Relaxed structures from a DFT study of these cases:
- a 2-atom Nb cluster on monolayer MoS2
- a single Nb adatom on monolayer MoS2
- a 3-atom Nb cluster on monolayer MoS2
- a 4-atom Nb cluster on monolayer MoS2
- a 5-atom Nb cluster on monolayer MoS2
- a 6-atom Nb cluster on monolayer MoS2

They can include metastable forms and reference structures, such as a clean host or a free molecule. Learned potentials proposed many of the starting structures, and made any amorphous part.

A slab (Mo16Nb3S32, net moment 1 μB), relaxed in rev-vdW-DF2:
51
Lattice="12.6803 0 0 6.3402 10.9815 0 0 0 21.5842" pbc="T T F"
S 3.171 3.633 1.949
S 12.657 9.166 1.949
S 1.578 0.91 1.985
S 4.75 0.912 1.972
S 7.931 0.919 1.979
S 11.094 0.917 1.991
S 6.346 3.663 1.979
S 9.518 3.665 1.994
S 12.677 3.654 2.006
S 4.776 6.42 1.968
S 7.926 6.403 1.991
S 11.088 6.406 2.006
S 14.246 6.395 1.987
S 9.502 9.148 1.985
S 6.34 9.151 1.995
S 15.873 9.162 1.968
Mo 6.338 0.001 3.538
Mo 4.755 2.743 3.538
Mo 3.195 5.462 3.501
Mo 14.253 8.272 3.501
Mo 9.508 10.98 3.547
Mo 9.509 0 3.551
Mo 12.675 0.001 3.562
Mo 1.605 2.742 3.553
Mo 7.925 2.745 3.552
Mo 11.092 2.732 3.567
Mo 6.34 5.489 3.551
Mo 9.497 5.495 3.567
Mo 12.661 5.48 3.559
Mo 7.923 8.231 3.562
Mo 17.428 8.232 3.557
Mo 11.103 8.255 3.553
S 1.595 0.91 5.121
S 4.757 0.916 5.11
S 7.917 0.914 5.115
S 11.087 0.902 5.135
S 3.182 3.668 5.112
S 6.335 3.654 5.115
S 9.503 3.656 5.129
S 4.731 6.399 5.132
S 7.91 6.405 5.135
S 6.335 9.149 5.126
S 15.832 9.133 5.133
S 9.511 9.162 5.121
S 12.692 9.158 5.112
S 12.699 3.618 5.159
S 11.068 6.443 5.159
S 14.354 6.457 5.157
Nb 12.842 5.584 6.745
Nb 15.287 6.996 7.236
Nb 13.896 6.192 8.766

A slab (Mo16Nb4S32, net moment 4 μB), relaxed in r2SCAN+rVV10:
52
Lattice="12.6896 0 0 6.3448 10.9895 0 0 0 21.6" pbc="T T F"
S 1.576 0.912 1.995
S 4.754 0.913 1.994
S 7.949 0.925 2.003
S 11.087 0.904 2.029
S 3.163 3.664 1.99
S 6.323 3.672 1.953
S 9.537 3.671 1.971
S 12.681 3.658 1.996
S 4.75 6.397 1.96
S 7.93 6.41 1.967
S 11.106 6.4 1.998
S 14.267 6.418 2.006
S 6.363 9.17 1.974
S 9.519 9.162 2.001
S 12.686 9.154 2.019
S 15.877 9.173 2.015
Mo 6.355 0.026 3.537
Mo 4.768 2.761 3.537
Mo 7.919 2.796 3.514
Mo 3.185 5.499 3.541
Mo 6.342 5.493 3.522
Mo 9.502 5.496 3.536
Mo 4.802 8.221 3.526
Mo 7.926 8.227 3.535
Mo 11.084 8.215 3.533
Mo 14.301 8.25 3.549
Mo 3.158 0.008 3.553
Mo 14.269 2.744 3.552
Mo 11.096 2.755 3.559
Mo 12.676 5.478 3.559
Mo 6.35 10.972 3.561
Mo 15.842 10.984 3.565
S 1.579 0.923 5.111
S 4.746 0.931 5.12
S 11.101 0.913 5.142
S 12.691 3.649 5.113
S 3.178 3.667 5.094
S 6.339 3.687 5.09
S 9.501 3.678 5.096
S 4.78 6.394 5.091
S 7.92 6.403 5.089
S 14.278 6.394 5.123
S 6.361 9.139 5.105
S 12.671 9.16 5.121
S 7.909 1.076 5.209
S 11.088 6.348 5.184
S 9.473 9.172 5.167
S 15.998 9.037 5.25
Nb 11.236 8.313 6.657
Nb 15.576 10.814 6.739
Nb 14.242 8.535 6.758
Nb 12.93 10.822 6.753

A slab (Mo16Nb4S32, net moment 2 μB), relaxed in r2SCAN+rVV10:
52
Lattice="12.6896 0 0 6.3448 10.9895 0 0 0 21.6" pbc="T T F"
S 1.566 0.92 1.956
S 4.777 0.923 1.972
S 7.923 0.906 1.993
S 11.097 0.912 1.989
S 12.683 3.644 1.956
S 3.173 3.664 1.968
S 6.351 3.657 1.998
S 9.513 3.667 2
S 4.756 6.419 1.998
S 7.923 6.406 2.026
S 11.122 6.422 2.004
S 14.291 6.422 1.972
S 12.665 9.144 2.033
S 6.346 9.153 2
S 9.536 9.168 2.004
S 15.85 9.155 1.993
Mo 0.009 0.011 3.541
Mo 3.163 0.05 3.52
Mo 4.747 2.748 3.535
Mo 11.117 2.749 3.541
Mo 14.273 2.745 3.523
Mo 3.167 5.484 3.535
Mo 6.312 5.476 3.531
Mo 9.553 5.503 3.546
Mo 12.728 5.462 3.52
Mo 7.956 8.27 3.546
Mo 6.335 0.011 3.559
Mo 7.927 2.73 3.55
Mo 11.07 8.223 3.569
Mo 14.28 8.228 3.559
Mo 17.431 8.247 3.55
Mo 15.855 10.985 3.55
S 1.58 0.941 5.093
S 4.745 0.935 5.099
S 7.932 0.905 5.112
S 11.109 0.919 5.096
S 12.709 3.645 5.093
S 3.164 3.659 5.088
S 9.518 3.65 5.118
S 7.913 6.401 5.13
S 14.286 6.389 5.099
S 6.334 9.165 5.118
S 12.683 9.154 5.137
S 15.853 9.164 5.112
S 6.341 3.597 5.186
S 11.244 6.31 5.228
S 4.699 6.44 5.186
S 9.5 9.33 5.228
Nb 6.444 5.552 6.622
Nb 10.812 8.074 6.735
Nb 9.483 5.827 6.799
Nb 8.203 8.047 6.799

A slab (Mo16Nb4S32, net moment 2 μB), relaxed in r2SCAN+rVV10:
52
Lattice="12.6896 0 0 6.3448 10.9895 0 0 0 21.6" pbc="T T F"
S 1.574 0.913 1.992
S 4.76 0.91 2.001
S 7.95 0.926 2.004
S 11.079 0.902 2.033
S 3.167 3.66 1.989
S 6.325 3.667 1.955
S 9.535 3.671 1.972
S 12.681 3.654 1.992
S 4.752 6.391 1.955
S 7.932 6.411 1.968
S 11.11 6.404 1.999
S 14.272 6.414 2.001
S 6.361 9.17 1.971
S 9.515 9.167 1.998
S 12.682 9.153 2.026
S 15.881 9.169 2.003
Mo 6.371 0.027 3.547
Mo 4.767 2.759 3.541
Mo 7.921 2.797 3.52
Mo 3.186 5.497 3.541
Mo 6.342 5.493 3.523
Mo 9.505 5.496 3.535
Mo 4.797 8.209 3.519
Mo 7.925 8.231 3.535
Mo 11.071 8.223 3.531
Mo 14.313 8.251 3.547
Mo 3.155 0.005 3.551
Mo 14.268 2.743 3.55
Mo 11.093 2.758 3.559
Mo 12.686 5.477 3.551
Mo 6.349 10.975 3.559
Mo 15.828 10.97 3.567
S 1.576 0.922 5.112
S 4.748 0.923 5.118
S 11.096 0.911 5.137
S 3.177 3.666 5.096
S 6.339 3.689 5.093
S 9.504 3.683 5.099
S 12.69 3.651 5.112
S 4.778 6.393 5.092
S 7.923 6.406 5.088
S 14.276 6.398 5.119
S 6.354 9.136 5.099
S 12.67 9.148 5.13
S 7.914 1.089 5.229
S 11.1 6.343 5.188
S 16.003 9.058 5.226
S 9.457 9.188 5.187
Nb 11.199 8.297 6.619
Nb 15.572 10.822 6.734
Nb 14.242 8.573 6.794
Nb 12.959 10.796 6.795

A slab (Mo16Nb4S32, net moment 2 μB), relaxed in r2SCAN+rVV10:
52
Lattice="12.6896 0 0 6.3448 10.9895 0 0 0 21.6" pbc="T T F"
S 7.931 6.412 1.936
S 1.586 0.917 1.991
S 4.779 0.9 2.017
S 7.931 0.894 2.042
S 11.082 0.9 2.018
S 3.169 3.666 1.988
S 6.326 3.656 1.95
S 9.536 3.655 1.95
S 12.692 3.666 1.988
S 4.743 6.403 1.957
S 11.119 6.402 1.956
S 14.276 6.449 2.022
S 6.345 9.177 1.962
S 9.516 9.177 1.961
S 12.699 9.167 2.056
S 15.853 9.167 2.058
Mo 1.586 2.749 3.542
Mo 4.766 2.759 3.54
Mo 7.931 2.801 3.519
Mo 11.095 2.759 3.54
Mo 3.188 5.5 3.543
Mo 6.345 5.493 3.5
Mo 9.517 5.493 3.5
Mo 12.673 5.5 3.543
Mo 4.811 8.21 3.538
Mo 7.931 8.242 3.504
Mo 11.051 8.21 3.537
Mo 6.351 10.977 3.549
Mo 9.511 10.978 3.548
Mo 14.275 8.277 3.577
Mo 12.707 10.985 3.571
Mo 15.843 10.985 3.572
S 7.931 6.407 5.05
S 1.586 0.918 5.099
S 4.752 0.924 5.125
S 11.109 0.923 5.125
S 3.175 3.666 5.094
S 6.342 3.699 5.078
S 9.52 3.7 5.078
S 12.687 3.666 5.093
S 4.794 6.378 5.087
S 11.068 6.379 5.086
S 14.276 6.408 5.12
S 6.387 9.143 5.088
S 9.476 9.143 5.087
S 7.931 1.157 5.292
S 12.454 9.021 5.34
S 16.101 9.019 5.347
Nb 14.275 8.464 6.677
Nb 12.894 10.886 6.692
Nb 15.655 10.884 6.69
Nb 14.267 10.095 8.78

A slab (Mo16Nb4S32), relaxed in r2SCAN+rVV10:
52
Lattice="12.6896 0 0 6.3448 10.9895 0 0 0 21.6" pbc="T T F"
S 4.796 0.764 1.701
S 6.375 3.537 1.674
S 7.939 0.8 1.847
S 1.483 0.922 1.815
S 9.537 3.647 1.82
S 3.084 3.728 1.757
S 7.932 6.311 1.8
S 4.704 6.449 1.818
S 11.07 0.89 1.928
S 12.642 3.66 1.87
S 14.267 6.428 1.891
S 11.101 6.453 1.895
S 6.339 9.108 1.916
S 9.426 9.074 1.918
S 12.625 9.079 1.931
S 15.856 9.135 1.945
Mo 4.712 2.671 3.137
Mo 6.304 5.342 3.243
Mo 3.115 0.044 3.286
Mo 7.912 2.666 3.313
Mo 14.27 2.764 3.384
Mo 9.486 5.443 3.375
Mo 3.202 5.496 3.407
Mo 12.71 5.473 3.429
Mo 7.868 8.067 3.43
Mo 12.667 10.937 3.4
Mo 11.08 2.755 3.453
Mo 4.78 8.201 3.47
Mo 10.981 8.25 3.511
Mo 14.247 8.217 3.482
Mo 15.837 10.972 3.492
Mo 19.017 10.965 3.453
S 4.708 0.894 4.881
S 3.315 3.633 4.877
S 11.075 6.313 4.936
S 7.818 0.936 5.043
S 11.095 0.916 5.014
S 1.577 0.951 4.956
S 12.71 3.65 4.983
S 9.334 3.673 5.003
S 4.919 6.315 4.955
S 14.308 6.368 5.001
S 12.614 9.142 5.021
S 15.86 9.119 5.03
S 6.397 9.107 5.095
Nb 6.163 2.85 5.353
Nb 7.589 5.433 5.463
Nb 8.788 9.629 5.462
Nb 10.045 7.722 6.552
S 6.412 4.138 7.212
S 8.136 6.846 7.406
S 10.149 9.837 7.455

A slab (Mo16Nb4S32, net moment 2 μB), relaxed in PBEsol:
52
Lattice="12.5632 0 0 6.2816 10.8801 0 0 0 21.3849" pbc="T T F"
S 1.55 0.909 1.916
S 4.733 0.915 1.932
S 3.141 3.627 1.927
S 12.555 3.608 1.916
S 14.152 6.362 1.932
S 7.842 0.893 1.956
S 10.986 0.903 1.954
S 6.289 3.622 1.957
S 9.419 3.629 1.959
S 7.838 6.338 1.992
S 4.711 6.356 1.957
S 11.011 6.37 1.963
S 12.533 9.049 2.007
S 6.282 9.063 1.959
S 9.452 9.072 1.963
S 15.688 9.065 1.956
Mo 0.008 0.007 3.507
Mo 3.135 0.047 3.481
Mo 6.268 0.013 3.528
Mo 4.7 2.723 3.497
Mo 7.85 2.705 3.511
Mo 11.003 2.723 3.507
Mo 14.132 2.719 3.486
Mo 3.138 5.429 3.497
Mo 6.238 5.415 3.501
Mo 9.464 5.444 3.507
Mo 12.602 5.412 3.48
Mo 14.138 8.142 3.527
Mo 7.876 8.194 3.507
Mo 17.26 8.166 3.511
Mo 15.696 10.875 3.517
Mo 10.952 8.137 3.556
S 1.568 0.932 5.058
S 4.694 0.93 5.069
S 7.853 0.899 5.082
S 10.999 0.91 5.066
S 3.136 3.624 5.055
S 9.417 3.614 5.092
S 12.583 3.612 5.058
S 7.841 6.34 5.068
S 14.145 6.32 5.069
S 6.268 9.069 5.092
S 12.556 9.062 5.105
S 15.698 9.071 5.082
S 6.286 3.556 5.168
S 11.134 6.231 5.18
S 4.652 6.386 5.168
S 9.393 9.247 5.18
Nb 6.377 5.495 6.539
Nb 10.709 7.996 6.672
Nb 9.386 5.773 6.754
Nb 8.123 7.962 6.755

A slab (Mo16Nb4S32, net moment 2 μB), relaxed in rev-vdW-DF2:
52
Lattice="12.6803 0 0 6.3402 10.9815 0 0 0 21.5842" pbc="T T F"
S 1.569 0.919 1.94
S 12.676 3.645 1.94
S 4.775 0.925 1.959
S 7.913 0.901 1.977
S 11.088 0.911 1.972
S 3.174 3.663 1.955
S 6.347 3.657 1.984
S 9.509 3.658 1.975
S 4.755 6.414 1.984
S 7.909 6.397 2.014
S 11.116 6.425 1.989
S 14.284 6.418 1.959
S 12.65 9.134 2.03
S 15.832 9.148 1.977
S 6.338 9.151 1.975
S 9.537 9.16 1.989
Mo 0.007 0.009 3.535
Mo 3.165 0.048 3.517
Mo 1.584 2.745 3.52
Mo 4.746 2.749 3.536
Mo 7.927 2.729 3.54
Mo 11.106 2.747 3.536
Mo 3.169 5.481 3.536
Mo 6.299 5.467 3.537
Mo 9.552 5.486 3.534
Mo 12.72 5.463 3.517
Mo 17.422 8.246 3.541
Mo 7.942 8.275 3.534
Mo 15.842 10.977 3.547
Mo 6.326 0.012 3.56
Mo 11.052 8.211 3.588
Mo 14.269 8.217 3.56
S 1.579 0.941 5.101
S 4.74 0.937 5.114
S 7.927 0.907 5.122
S 11.101 0.918 5.104
S 9.509 3.642 5.124
S 12.7 3.643 5.101
S 3.164 3.657 5.101
S 7.926 6.406 5.121
S 14.277 6.382 5.114
S 12.672 9.146 5.146
S 6.324 9.16 5.124
S 15.844 9.157 5.122
S 6.351 3.589 5.211
S 11.222 6.289 5.23
S 4.699 6.451 5.212
S 9.472 9.32 5.23
Nb 6.443 5.55 6.606
Nb 10.793 8.062 6.753
Nb 9.467 5.841 6.859
Nb 8.207 8.023 6.859

A slab (Mo16Nb4S32, net moment 2 μB), relaxed in PBEsol:
52
Lattice="12.5632 0 0 6.2816 10.8801 0 0 0 21.3849" pbc="T T F"
S 6.261 3.619 1.913
S 9.443 3.619 1.913
S 4.694 6.335 1.916
S 7.852 6.348 1.899
S 11.01 6.335 1.916
S 6.283 9.088 1.917
S 9.421 9.088 1.917
S 1.57 0.909 1.956
S 4.738 0.89 1.981
S 7.852 0.884 2.009
S 10.966 0.89 1.981
S 3.138 3.627 1.956
S 12.566 3.627 1.956
S 14.134 6.382 1.984
S 12.582 9.077 2.014
S 15.686 9.077 2.015
Mo 1.57 2.721 3.512
Mo 4.722 2.728 3.509
Mo 10.982 2.728 3.509
Mo 7.852 2.776 3.486
Mo 3.154 5.447 3.511
Mo 6.281 5.439 3.466
Mo 9.424 5.439 3.466
Mo 12.55 5.447 3.511
Mo 4.759 8.131 3.493
Mo 10.945 8.131 3.492
Mo 7.852 8.162 3.467
Mo 14.133 8.181 3.547
Mo 6.283 10.867 3.512
Mo 9.421 10.868 3.512
Mo 12.578 10.873 3.543
Mo 15.689 10.873 3.543
S 7.852 6.346 5.017
S 1.57 0.904 5.066
S 4.701 0.914 5.101
S 11.002 0.913 5.101
S 3.145 3.629 5.065
S 12.559 3.629 5.065
S 6.28 3.664 5.051
S 9.424 3.664 5.051
S 4.744 6.323 5.054
S 10.96 6.324 5.054
S 14.133 6.336 5.101
S 6.317 9.05 5.054
S 9.387 9.05 5.054
S 7.852 1.159 5.254
S 12.336 8.935 5.274
S 15.934 8.933 5.278
Nb 14.133 8.379 6.638
Nb 12.757 10.771 6.644
Nb 15.51 10.771 6.643
Nb 14.129 9.997 8.719

A slab (Mo16Nb4S32, net moment 2 μB), relaxed in rev-vdW-DF2:
52
Lattice="12.6803 0 0 6.3402 10.9815 0 0 0 21.5842" pbc="T T F"
S 6.321 3.653 1.937
S 9.529 3.653 1.937
S 4.738 6.396 1.94
S 7.925 6.407 1.922
S 11.112 6.395 1.939
S 6.341 9.171 1.941
S 9.509 9.171 1.941
S 1.585 0.918 1.979
S 4.78 0.9 2.003
S 7.925 0.896 2.032
S 11.07 0.9 2.003
S 3.167 3.66 1.979
S 12.683 3.66 1.979
S 14.266 6.438 2.006
S 12.697 9.16 2.037
S 15.835 9.16 2.038
Mo 1.585 2.746 3.545
Mo 4.766 2.754 3.541
Mo 7.925 2.804 3.521
Mo 11.084 2.754 3.541
Mo 3.184 5.497 3.543
Mo 6.339 5.49 3.498
Mo 9.511 5.49 3.498
Mo 12.666 5.497 3.543
Mo 4.805 8.206 3.528
Mo 7.925 8.237 3.499
Mo 11.046 8.206 3.526
Mo 6.342 10.968 3.543
Mo 9.508 10.969 3.543
Mo 14.265 8.257 3.577
Mo 12.695 10.975 3.572
Mo 15.835 10.974 3.573
S 1.585 0.911 5.109
S 4.744 0.923 5.141
S 11.106 0.923 5.141
S 3.175 3.663 5.107
S 6.337 3.7 5.093
S 9.513 3.7 5.093
S 12.675 3.663 5.107
S 4.79 6.38 5.096
S 7.925 6.405 5.058
S 11.061 6.38 5.096
S 14.265 6.394 5.141
S 6.379 9.135 5.096
S 9.473 9.135 5.095
S 7.925 1.165 5.303
S 12.455 9.02 5.324
S 16.078 9.019 5.328
Nb 14.265 8.463 6.703
Nb 12.881 10.868 6.71
Nb 15.65 10.868 6.708
Nb 14.261 10.089 8.796

A slab (Mo16Nb5S32, net moment 1 μB), relaxed in r2SCAN+rVV10:
53
Lattice="12.6896 0 0 6.3448 10.9895 0 0 0 21.6" pbc="T T F"
S 11.103 0.925 1.942
S 9.524 3.654 1.945
S 1.612 0.923 2
S 4.732 0.901 2.01
S 7.913 0.906 1.958
S 3.17 3.649 2.009
S 6.325 3.651 1.982
S 12.706 3.664 1.981
S 4.743 6.407 2.024
S 7.945 6.439 2.006
S 11.131 6.428 1.983
S 14.268 6.411 2.006
S 12.664 9.148 2.002
S 15.852 9.146 1.982
S 6.377 9.167 2.012
S 9.499 9.149 2.053
Mo 9.52 0.022 3.503
Mo 12.675 0.04 3.522
Mo 7.946 2.739 3.506
Mo 11.106 2.744 3.519
Mo 6.366 5.484 3.522
Mo 9.563 5.48 3.508
Mo 15.824 5.468 3.549
Mo 4.778 8.277 3.523
Mo 12.682 10.987 3.547
Mo 4.748 2.731 3.56
Mo 14.269 2.751 3.559
Mo 12.688 5.482 3.553
Mo 7.919 8.246 3.593
Mo 11.1 8.225 3.58
Mo 14.253 8.241 3.552
Mo 9.506 10.988 3.591
S 1.56 0.93 5.115
S 4.769 0.906 5.12
S 7.944 0.921 5.073
S 11.083 0.934 5.082
S 6.366 3.617 5.09
S 9.528 3.649 5.066
S 12.673 3.653 5.101
S 4.754 6.407 5.148
S 11.109 6.382 5.112
S 12.686 9.169 5.114
S 15.828 9.195 5.091
S 3.175 3.638 5.186
S 8.047 6.34 5.162
S 14.255 6.427 5.17
S 9.512 9.146 5.193
S 6.338 9.307 5.251
Nb 6.354 5.6 6.73
Nb 4.789 8.179 6.711
Nb 3.345 5.628 6.822
Nb 7.521 7.975 6.843
Nb 5.222 6.677 8.612

A slab (Mo16Nb5S32, net moment 1 μB), relaxed in r2SCAN+rVV10:
53
Lattice="12.6896 0 0 6.3448 10.9895 0 0 0 21.6" pbc="T T F"
S 11.093 0.912 1.936
S 1.59 0.898 1.988
S 4.745 0.904 2.001
S 7.936 0.936 1.953
S 3.193 3.674 1.975
S 6.349 3.686 2.003
S 9.499 3.688 1.998
S 12.669 3.674 1.986
S 4.787 6.412 1.994
S 7.943 6.418 2.024
S 11.094 6.415 2.029
S 14.263 6.396 2.003
S 6.361 9.135 1.996
S 9.519 9.149 2.03
S 12.662 9.14 1.956
S 15.882 9.155 1.95
Mo 9.519 0.001 3.51
Mo 12.638 0.003 3.524
Mo 7.926 2.738 3.547
Mo 11.074 2.703 3.526
Mo 1.592 2.756 3.469
Mo 4.768 2.751 3.526
Mo 3.204 5.502 3.516
Mo 12.668 5.488 3.548
Mo 17.44 8.248 3.544
Mo 14.281 8.282 3.509
Mo 12.725 10.97 3.512
Mo 6.363 5.513 3.578
Mo 9.515 5.498 3.591
Mo 7.934 8.239 3.59
Mo 11.12 8.249 3.576
Mo 9.509 10.978 3.551
S 7.947 0.902 5.079
S 11.068 0.896 5.094
S 9.511 3.635 5.105
S 3.161 3.659 5.101
S 6.32 9.172 5.103
S 12.722 9.171 5.1
S 15.859 9.179 5.078
S 1.476 0.884 5.19
S 4.896 0.869 5.175
S 12.601 3.581 5.195
S 6.363 3.663 5.163
S 4.774 6.438 5.171
S 7.935 6.414 5.152
S 11.113 6.416 5.182
S 14.311 6.541 5.159
S 9.527 9.164 5.176
Nb 3.222 0.334 6.719
Nb 4.479 2.62 6.719
Nb 1.646 2.773 6.65
Nb 15.638 5.319 6.702
Nb 12.997 5.378 6.705

A slab (Mo16Nb5S32, net moment 1 μB), relaxed in r2SCAN+rVV10:
53
Lattice="12.6896 0 0 6.3448 10.9895 0 0 0 21.6" pbc="T T F"
S 4.723 0.93 1.946
S 7.941 0.921 1.928
S 6.323 3.677 1.944
S 9.519 3.653 1.928
S 7.904 6.436 1.949
S 1.579 0.933 1.995
S 11.108 0.913 1.968
S 3.146 3.693 2.01
S 12.699 3.689 2.015
S 4.72 6.419 2.01
S 11.108 6.423 1.999
S 12.683 9.148 1.999
S 15.846 9.136 2.015
S 6.327 9.154 1.996
S 9.529 9.15 2.005
S 14.271 6.414 2.109
Mo 3.174 0.011 3.538
Mo 9.502 0.023 3.518
Mo 12.683 0.003 3.542
Mo 6.338 0.052 3.482
Mo 4.756 2.749 3.519
Mo 11.075 2.747 3.518
Mo 7.922 2.754 3.489
Mo 6.343 5.497 3.52
Mo 9.473 5.472 3.484
Mo 7.923 8.237 3.541
Mo 1.596 2.756 3.566
Mo 3.195 5.48 3.633
Mo 12.65 5.512 3.568
Mo 4.756 8.229 3.567
Mo 11.123 8.231 3.55
Mo 14.241 8.268 3.57
S 1.584 0.909 5.099
S 4.766 0.93 5.073
S 7.919 0.95 5.055
S 11.086 0.925 5.08
S 3.213 3.599 5.128
S 12.658 3.642 5.127
S 6.352 3.659 5.059
S 9.483 3.656 5.057
S 4.834 6.408 5.128
S 7.926 6.395 5.073
S 6.349 9.164 5.1
S 9.526 9.155 5.11
S 15.859 9.193 5.121
S 10.976 6.327 5.167
S 12.697 9.317 5.165
S 14.662 6.182 5.699
Nb 12.678 5.633 6.711
Nb 14.13 8.173 6.716
Nb 11.414 8.072 6.821
Nb 14.453 6.29 8.55
Nb 12.519 7.409 8.938

A slab (Mo16Nb5S32, net moment 1 μB), relaxed in r2SCAN+rVV10:
53
Lattice="12.6896 0 0 6.3448 10.9895 0 0 0 21.6" pbc="T T F"
S 3.137 3.677 1.946
S 6.355 3.668 1.93
S 4.738 6.425 1.944
S 7.933 6.402 1.929
S 1.599 0.908 2.005
S 4.753 0.906 2.001
S 7.916 0.894 2.016
S 11.086 0.911 1.997
S 9.521 3.659 1.968
S 12.683 3.679 1.994
S 11.112 6.435 2.013
S 14.25 6.438 2.007
S 6.32 9.182 1.952
S 9.521 9.17 2.001
S 15.827 9.167 2.01
S 12.685 9.163 2.107
Mo 11.097 2.75 3.542
Mo 4.75 2.8 3.484
Mo 7.917 2.77 3.519
Mo 14.278 2.758 3.538
Mo 6.336 5.502 3.489
Mo 9.49 5.493 3.518
Mo 15.859 5.497 3.519
Mo 7.889 8.219 3.488
Mo 17.447 8.245 3.521
Mo 19.027 10.985 3.542
Mo 6.313 0.026 3.572
Mo 12.7 5.502 3.564
Mo 14.299 8.226 3.629
Mo 11.065 8.258 3.566
Mo 9.537 10.979 3.551
Mo 15.86 10.976 3.569
S 1.595 0.913 5.112
S 11.109 0.922 5.102
S 7.928 0.95 5.121
S 3.179 3.679 5.074
S 6.333 3.698 5.055
S 9.501 3.672 5.08
S 12.688 3.657 5.098
S 14.315 6.347 5.126
S 4.766 6.406 5.059
S 7.898 6.401 5.059
S 11.073 6.385 5.128
S 6.34 9.143 5.075
S 15.934 9.154 5.128
S 4.764 1.079 5.167
S 9.393 9.076 5.171
S 13.06 8.93 5.673
Nb 11.093 8.365 6.708
Nb 12.535 10.913 6.717
Nb 9.828 10.83 6.819
Nb 12.865 9.019 8.533
Nb 10.926 10.133 8.933

A slab (Mo16Nb5S32, net moment 1 μB), relaxed in r2SCAN+rVV10:
53
Lattice="12.6896 0 0 6.3448 10.9895 0 0 0 21.6" pbc="T T F"
S 4.932 1.042 1.734
S 1.648 0.956 1.846
S 8.086 1.015 1.844
S 3.18 3.715 1.828
S 11.174 6.398 1.816
S 12.778 9.178 1.8
S 11.156 0.955 1.903
S 9.591 3.694 1.884
S 12.756 3.688 1.887
S 6.492 3.827 1.884
S 4.826 6.477 1.924
S 8.026 6.538 1.923
S 14.33 6.479 1.885
S 6.408 9.208 1.942
S 9.564 9.229 1.868
S 15.95 9.197 1.955
Mo 3.396 0.123 3.325
Mo 6.463 0.08 3.29
Mo 4.841 2.863 3.308
Mo 11.167 8.265 3.322
Mo 1.659 2.752 3.426
Mo 8.007 2.81 3.442
Mo 3.189 5.509 3.433
Mo 9.63 5.525 3.419
Mo 12.752 5.535 3.429
Mo 6.447 5.65 3.432
Mo 0.065 0.074 3.453
Mo 9.594 0.067 3.475
Mo 11.173 2.79 3.456
Mo 4.864 8.266 3.483
Mo 14.304 8.273 3.459
Mo 8.008 8.352 3.481
S 1.795 0.859 4.961
S 7.924 0.983 5.041
S 11.175 0.988 5.025
S 3.258 3.611 4.958
S 9.592 3.712 4.999
S 12.775 3.695 4.991
S 14.302 6.441 5.006
S 11.158 6.514 4.959
S 15.916 9.19 5.042
S 12.588 9.296 4.957
S 6.357 3.597 5.148
S 4.668 6.342 5.131
S 8.189 6.45 5.118
S 6.47 9.394 5.153
Nb 5.42 1.24 5.423
Nb 10.042 9.68 5.426
Nb 6.427 5.753 6.519
Nb 5.042 8.139 6.546
Nb 7.835 8.214 6.588
S 4.348 0.189 7.219
S 6.407 7.326 8.397

A slab (Mo16Nb5S32, net moment 0.9 μB), relaxed in PBEsol:
53
Lattice="12.5632 0 0 6.2816 10.8801 0 0 0 21.3849" pbc="T T F"
S 1.581 0.879 1.945
S 7.856 0.929 1.905
S 10.984 0.9 1.885
S 3.157 3.638 1.941
S 12.544 3.644 1.941
S 12.533 9.049 1.92
S 15.727 9.06 1.904
S 4.688 0.894 1.968
S 6.279 3.648 1.96
S 9.399 3.662 1.953
S 4.727 6.334 1.962
S 14.111 6.334 1.966
S 7.87 6.358 1.983
S 10.996 6.352 2.007
S 6.301 9.027 1.954
S 9.43 9.065 2.008
Mo 14.131 2.719 3.441
Mo 3.127 0.002 3.539
Mo 9.423 0 3.465
Mo 4.723 2.722 3.489
Mo 7.844 2.711 3.506
Mo 10.96 2.681 3.477
Mo 12.56 5.423 3.533
Mo 6.308 5.456 3.538
Mo 15.706 5.451 3.491
Mo 14.144 8.204 3.473
Mo 17.262 8.158 3.507
Mo 12.604 10.866 3.473
Mo 18.796 10.871 3.477
Mo 9.42 5.447 3.559
Mo 7.857 8.155 3.56
Mo 11.017 8.173 3.552
S 7.873 0.894 5.044
S 10.96 0.888 5.047
S 3.119 3.614 5.046
S 15.704 9.092 5.046
S 1.44 0.868 5.132
S 12.464 3.539 5.125
S 6.303 3.635 5.137
S 9.417 3.595 5.07
S 7.856 6.349 5.131
S 11.011 6.347 5.149
S 4.727 6.362 5.138
S 6.251 9.077 5.071
S 9.434 9.079 5.15
S 12.606 9.091 5.072
S 4.881 0.851 5.16
S 14.167 6.521 5.16
Nb 3.152 0.352 6.649
Nb 4.441 2.61 6.642
Nb 1.605 2.741 6.622
Nb 15.472 5.26 6.642
Nb 12.871 5.272 6.651

A slab (Mo16Nb5S32, net moment 1 μB), relaxed in rev-vdW-DF2:
53
Lattice="12.6803 0 0 6.3402 10.9815 0 0 0 21.5842" pbc="T T F"
S 7.927 0.934 1.933
S 11.082 0.907 1.908
S 12.653 9.134 1.947
S 15.869 9.144 1.931
S 1.59 0.891 1.97
S 4.734 0.904 1.995
S 3.188 3.671 1.963
S 6.34 3.681 1.982
S 9.489 3.692 1.977
S 12.66 3.673 1.966
S 4.774 6.398 1.98
S 7.943 6.417 2.005
S 11.098 6.413 2.026
S 14.246 6.391 1.995
S 6.357 9.119 1.978
S 9.519 9.15 2.028
Mo 9.51 -0.001 3.501
Mo 1.586 2.748 3.473
Mo 7.919 2.738 3.539
Mo 11.064 2.698 3.511
Mo 4.769 2.753 3.522
Mo 3.187 5.5 3.522
Mo 17.424 8.235 3.539
Mo 14.273 8.278 3.51
Mo 12.718 10.965 3.51
Mo 18.965 10.979 3.512
Mo 3.154 0 3.57
Mo 6.366 5.508 3.569
Mo 9.509 5.498 3.588
Mo 12.67 5.473 3.565
Mo 7.931 8.233 3.589
Mo 11.119 8.249 3.583
S 7.945 0.903 5.087
S 11.059 0.894 5.096
S 3.146 3.647 5.104
S 9.505 3.63 5.111
S 6.311 9.163 5.111
S 12.72 9.172 5.117
S 15.851 9.175 5.089
S 1.462 0.881 5.175
S 4.91 0.872 5.2
S 12.587 3.573 5.171
S 6.365 3.67 5.174
S 4.776 6.426 5.177
S 7.931 6.41 5.168
S 11.109 6.408 5.187
S 14.303 6.557 5.196
S 9.52 9.162 5.186
Nb 3.182 0.391 6.74
Nb 4.468 2.635 6.73
Nb 1.617 2.765 6.699
Nb 13.022 5.302 6.739
Nb 15.607 5.296 6.73
